Relaxed surfaces of Ta2NbPd3 (Pmma)

Miller indices refer to the conventional cell with roughly a = 13.9 Å, b = 2.9 Å, c = 4.9 Å. A slab's termination, or an adsorbate's site, needn't be the most stable one. Unless it was free, the lattice is the bulk crystal's, which may come from another functional.

A (101) slab (6 Nb, 18 Pd and 12 Ta atoms), relaxed in r2SCAN:
36
Lattice="2.8001 0 0 0 14.7074 0 0 0 28.2503" pbc="T T F"
Pd 1.4 10.371 7.595
Nb 0 5.808 8.344
Pd 1.4 13.246 8.272
Ta 0 0.948 8.373
Pd 1.4 3.369 8.364
Ta 0 8.529 9.083
Ta 0 11.231 9.778
Pd 1.4 1.698 10.622
Ta 0 4.214 10.626
Nb 0 13.95 10.598
Pd 1.4 6.651 10.653
Pd 1.4 9.388 11.392
Pd 1.4 12.059 12.134
Pd 1.4 0.101 12.936
Ta 0 2.573 12.901
Pd 1.4 5.032 12.991
Nb 0 7.493 12.963
Ta 0 10.222 13.778
Ta 0 12.906 14.472
Nb 0 0.927 15.287
Pd 1.4 3.389 15.259
Ta 0 5.847 15.349
Pd 1.4 8.319 15.314
Pd 1.4 11.068 16.117
Pd 1.4 13.74 16.858
Pd 1.4 1.769 17.597
Ta 0 4.206 17.624
Pd 1.4 6.722 17.628
Nb 0 9.178 17.653
Ta 0 11.896 18.473
Ta 0 14.598 19.167
Nb 0 2.613 19.906
Pd 1.4 5.052 19.887
Ta 0 7.472 19.877
Pd 1.4 9.882 19.979
Pd 1.4 12.756 20.655

A (001) slab (6 Nb, 18 Pd and 12 Ta atoms), relaxed in r2SCAN:
36
Lattice="2.8001 0 0 0 13.8397 0 0 0 29.9306" pbc="T T F"
Pd 1.4 10.38 7.606
Ta 0 8.115 8.456
Ta 0 12.644 8.456
Pd 1.4 1.119 9.233
Pd 1.4 5.801 9.233
Nb 0 3.46 9.909
Nb 0 10.38 10.053
Pd 1.4 8.087 10.836
Pd 1.4 12.672 10.836
Ta 0 1.172 11.654
Ta 0 5.748 11.654
Pd 1.4 3.46 12.457
Pd 1.4 10.38 12.514
Ta 0 8.059 13.288
Ta 0 12.701 13.288
Pd 1.4 1.146 14.148
Pd 1.4 5.774 14.148
Nb 0 3.46 14.935
Nb 0 10.38 14.996
Pd 1.4 8.065 15.783
Pd 1.4 12.694 15.783
Ta 0 1.139 16.642
Ta 0 5.781 16.642
Pd 1.4 3.46 17.417
Pd 1.4 10.38 17.474
Ta 0 8.092 18.277
Ta 0 12.668 18.277
Pd 1.4 1.167 19.095
Pd 1.4 5.752 19.095
Nb 0 3.46 19.878
Nb 0 10.38 20.021
Pd 1.4 8.039 20.698
Pd 1.4 12.721 20.698
Ta 0 1.195 21.475
Ta 0 5.725 21.475
Pd 1.4 3.46 22.324

A (011) slab (10 Nb, 30 Pd and 20 Ta atoms), relaxed in r2SCAN:
60
Lattice="5.7104 0 0 0 13.8397 0 0 0 27.0657" pbc="T T F"
Pd 5.057 10.38 7.578
Nb 2.195 10.38 7.733
Pd 0.905 8.078 8.321
Pd 0.905 12.682 8.321
Ta 3.792 8.091 8.442
Ta 3.792 12.669 8.442
Pd 2.341 1.108 9.035
Pd 2.341 5.812 9.035
Ta 5.173 1.15 9.113
Ta 5.173 5.77 9.113
Pd 3.824 3.46 9.688
Nb 0.975 3.46 9.834
Nb 0.758 10.38 9.915
Pd 3.684 10.38 10.045
Ta 2.263 8.075 10.72
Ta 2.263 12.685 10.72
Pd 5.114 8.062 10.781
Pd 5.114 12.697 10.781
Ta 3.668 1.152 11.431
Ta 3.668 5.768 11.431
Pd 0.817 1.143 11.474
Pd 0.817 5.777 11.474
Pd 2.284 3.46 12.213
Nb 5.158 3.46 12.16
Pd 2.281 10.38 12.412
Nb 5.122 10.38 12.472
Ta 0.914 8.064 13.186
Pd 3.739 8.062 13.181
Ta 0.914 12.695 13.186
Pd 3.739 12.697 13.181
Ta 2.269 1.145 13.88
Pd 5.154 1.142 13.884
Ta 2.269 5.775 13.88
Pd 5.154 5.778 13.884
Nb 3.771 3.46 14.594
Pd 0.902 3.46 14.654
Pd 0.899 10.38 14.853
Nb 3.735 10.38 14.906
Pd 2.366 8.062 15.591
Ta 5.226 8.072 15.635
Pd 2.366 12.697 15.591
Ta 5.226 12.687 15.635
Pd 3.779 1.142 16.285
Ta 0.92 1.155 16.346
Ta 0.92 5.765 16.346
Pd 3.779 5.778 16.285
Pd 5.21 3.46 17.021
Nb 2.425 3.46 17.151
Nb 2.208 10.38 17.232
Pd 5.069 10.38 17.378
Pd 0.842 8.028 18.03
Ta 3.72 8.07 17.952
Pd 0.842 12.732 18.03
Ta 3.72 12.69 17.952
Ta 5.101 1.171 18.624
Ta 5.101 5.749 18.624
Pd 2.278 1.158 18.745
Pd 2.278 5.762 18.745
Nb 0.988 3.46 19.333
Pd 3.836 3.46 19.488

A (102) slab (10 Nb, 30 Pd and 20 Ta atoms), relaxed in r2SCAN:
60
Lattice="2.8001 0 0 0 28.1233 0 0 0 28.4688" pbc="T T F"
Pd 1.4 24.79 7.59
Ta 0 27.18 8.031
Pd 1.4 1.467 8.407
Nb 0 3.885 8.791
Pd 1.4 8.514 8.849
Ta 0 22.696 8.819
Ta 0 6.442 9.985
Pd 1.4 11.195 10.011
Pd 1.4 20.535 9.988
Nb 0 25.206 9.994
Pd 1.4 27.602 10.368
Ta 0 13.522 10.526
Ta 0 1.941 10.779
Pd 1.4 15.917 10.838
Nb 0 18.342 11.069
Pd 1.4 4.33 11.213
Ta 0 8.986 11.154
Pd 1.4 23.075 11.159
Pd 1.4 6.899 12.409
Nb 0 11.51 12.446
Ta 0 20.915 12.373
Pd 1.4 25.624 12.415
Ta 0 28.055 12.761
Pd 1.4 13.924 12.867
Ta 0 16.381 13.192
Pd 1.4 2.327 13.252
Nb 0 4.755 13.62
Pd 1.4 9.399 13.631
Pd 1.4 18.795 13.561
Ta 0 23.459 13.584
Pd 1.4 21.366 14.837
Nb 0 26.01 14.848
Ta 0 7.307 14.885
Pd 1.4 11.97 14.908
Pd 1.4 0.315 15.217
Ta 0 14.384 15.277
Pd 1.4 16.841 15.601
Ta 0 2.71 15.708
Nb 0 19.256 16.022
Pd 1.4 5.141 16.054
Ta 0 9.851 16.095
Pd 1.4 23.866 16.059
Pd 1.4 7.69 17.31
Ta 0 21.779 17.315
Pd 1.4 26.435 17.256
Nb 0 12.423 17.4
Pd 1.4 14.848 17.631
Ta 0 0.701 17.69
Ta 0 17.243 17.943
Pd 1.4 3.164 18.101
Nb 0 5.56 18.475
Pd 1.4 10.231 18.481
Pd 1.4 19.57 18.458
Ta 0 24.324 18.484
Ta 0 8.07 19.649
Pd 1.4 22.252 19.62
Nb 0 26.88 19.678
Pd 1.4 1.175 20.062
Ta 0 3.586 20.438
Pd 1.4 5.976 20.879

A (111) slab (10 Nb, 30 Pd and 20 Ta atoms), relaxed in r2SCAN:
60
Lattice="5.7104 0 0 1.373 14.0532 0 0 0 25.7744" pbc="T T F"
Pd 3.684 1.047 7.553
Pd 6.437 10.438 7.602
Ta 0.76 1.108 7.745
Nb 3.549 10.387 7.739
Pd 2.279 8.021 7.926
Ta 5.173 8.018 8.042
Ta 0.818 5.614 8.331
Pd 3.703 5.672 8.267
Pd 5.196 3.263 8.505
Nb 2.383 3.237 8.689
Pd 2.248 12.601 8.665
Ta 5.129 12.596 8.698
Pd 2.211 0.603 9.894
Ta 5.036 0.628 9.905
Nb 2.134 10.007 9.91
Pd 5.047 9.992 9.986
Ta 3.645 7.599 10.288
Pd 0.776 7.57 10.357
Ta 5.031 5.197 10.636
Pd 2.181 5.195 10.666
Nb 0.818 2.781 10.93
Pd 3.645 2.786 11.033
Ta 3.664 12.142 11.066
Pd 6.486 12.14 11.108
Pd 0.805 0.211 12.266
Ta 3.63 0.218 12.305
Pd 3.663 9.576 12.342
Nb 6.479 9.554 12.402
Ta 2.293 7.159 12.719
Pd 5.115 7.156 12.726
Pd 0.814 4.779 13.048
Ta 3.636 4.775 13.055
Pd 2.265 2.359 13.432
Nb 5.16 2.38 13.372
Ta 2.299 11.717 13.469
Pd 5.124 11.724 13.508
Pd 2.284 9.149 14.741
Ta 3.638 13.845 14.708
Pd 6.526 13.848 14.666
Nb 5.111 9.153 14.844
Ta 0.898 6.738 15.138
Pd 3.748 6.739 15.108
Pd 5.153 4.365 15.418
Ta 2.284 4.335 15.486
Pd 0.882 1.943 15.788
Nb 3.795 1.927 15.864
Pd 3.718 11.331 15.88
Ta 6.603 11.306 15.87
Nb 3.546 8.697 17.086
Ta 2.173 13.392 17.077
Pd 5.054 13.387 17.109
Pd 6.443 8.671 17.27
Ta 5.111 6.321 17.444
Pd 2.225 6.262 17.507
Ta 0.755 3.916 17.732
Pd 3.65 3.913 17.848
Nb 2.38 1.547 18.035
Ta 5.168 10.827 18.03
Pd 5.203 1.496 18.173
Pd 2.245 10.887 18.222

A (100) slab (2 Nb, 6 Pd and 4 Ta atoms), relaxed in RPBE with the first 4 atoms held:
12
Lattice="2.8397 0 0 0 5.0372 0 0 0 26.5737" pbc="T T F"
Pd 1.42 0.041 12.118
Nb 0 2.557 12.118
Pd 1.42 1.723 14.462
Ta 0 4.254 14.456
Pd 1.42 3.381 7.474
Ta 0 0.812 7.576
Pd 1.42 1.657 9.804
Ta 0 4.194 9.783
Ta 0 0.797 16.818
Pd 1.42 3.305 16.761
Nb 0 2.5 19.033
Pd 1.42 0.025 19.1

A (100) slab with CO added as an adsorbate (1 C, 4 Nb, 1 O, 12 Pd and 8 Ta atoms), relaxed in RPBE with the first 16 atoms held:
26
Lattice="-5.6794 0 0 -2.8397 -5.0372 0 0 0 26.5737" pbc="T T F"
Pd -7.099 -5.012 6.223
Pd -4.26 -5.012 6.223
Nb -5.679 -2.538 6.291
Nb -2.84 -2.538 6.291
Ta -5.679 -4.24 8.506
Ta -2.84 -4.24 8.506
Pd -4.26 -1.733 8.562
Pd -1.42 -1.733 8.562
Pd -7.099 -3.315 10.862
Pd -4.26 -3.315 10.862
Ta -5.679 -0.783 10.868
Ta -2.84 -0.783 10.868
Pd -7.099 -4.996 13.206
Pd -4.26 -4.996 13.206
Nb -5.679 -2.48 13.206
Nb -2.84 -2.48 13.206
Pd -4.259 -3.334 15.505
Ta -2.858 -0.864 15.526
Pd -7.118 -3.396 15.557
Ta -5.696 -0.803 15.566
Ta -5.72 -4.204 17.769
Pd -4.239 -1.71 17.837
Pd -1.411 -1.578 17.793
Ta -2.848 -4.102 17.903
C -6.946 -4.687 19.309
O -8.048 -4.674 19.935

A (100) slab with CO added as an adsorbate (1 C, 4 Nb, 1 O, 12 Pd and 8 Ta atoms), relaxed in RPBE with the first 16 atoms held:
26
Lattice="-5.6794 0 0 -2.8397 -5.0372 0 0 0 26.5737" pbc="T T F"
Pd -4.26 -1.656 6.224
Pd -1.42 -1.656 6.224
Ta -5.679 -4.225 6.326
Ta -2.84 -4.225 6.326
Ta -5.679 -0.843 8.533
Ta -2.84 -0.843 8.533
Pd -7.099 -3.38 8.554
Pd -4.26 -3.38 8.554
Pd -7.099 -4.996 10.868
Pd -4.26 -4.996 10.868
Nb -5.679 -2.48 10.868
Nb -2.84 -2.48 10.868
Pd -7.099 -3.315 13.212
Pd -4.26 -3.315 13.212
Ta -5.679 -0.783 13.206
Ta -2.84 -0.783 13.206
Pd -1.424 -1.752 15.546
Pd -4.249 -1.697 15.494
Ta -5.686 -4.254 15.555
Ta -2.847 -4.217 15.582
Pd -4.255 -4.974 17.794
Nb -5.735 -2.556 17.82
Pd -4.246 -0.048 17.819
Nb -2.84 -2.453 17.927
C -6.956 -3.04 19.381
O -2.334 -3.046 20.035

A (100) slab with CO added as an adsorbate (1 C, 4 Nb, 1 O, 12 Pd and 8 Ta atoms), relaxed in RPBE with the first 16 atoms held:
26
Lattice="-5.6794 0 0 -2.8397 -5.0372 0 0 0 26.5737" pbc="T T F"
Pd -7.099 -5.012 6.223
Pd -4.26 -5.012 6.223
Nb -5.679 -2.538 6.291
Nb -2.84 -2.538 6.291
Ta -5.679 -4.24 8.506
Ta -2.84 -4.24 8.506
Pd -4.26 -1.733 8.562
Pd -1.42 -1.733 8.562
Pd -7.099 -3.315 10.862
Pd -4.26 -3.315 10.862
Ta -5.679 -0.783 10.868
Ta -2.84 -0.783 10.868
Pd -7.099 -4.996 13.206
Pd -4.26 -4.996 13.206
Nb -5.679 -2.48 13.206
Nb -2.84 -2.48 13.206
Pd -7.087 -3.365 15.521
Pd -4.272 -3.365 15.521
Ta -5.679 -0.84 15.542
Ta -2.84 -0.835 15.55
Ta -5.679 -4.22 17.781
Ta -2.84 -4.15 17.823
Pd -4.262 -1.646 17.823
Pd -1.417 -1.646 17.823
C -2.84 -4.379 19.944
O -2.84 -4.481 21.101
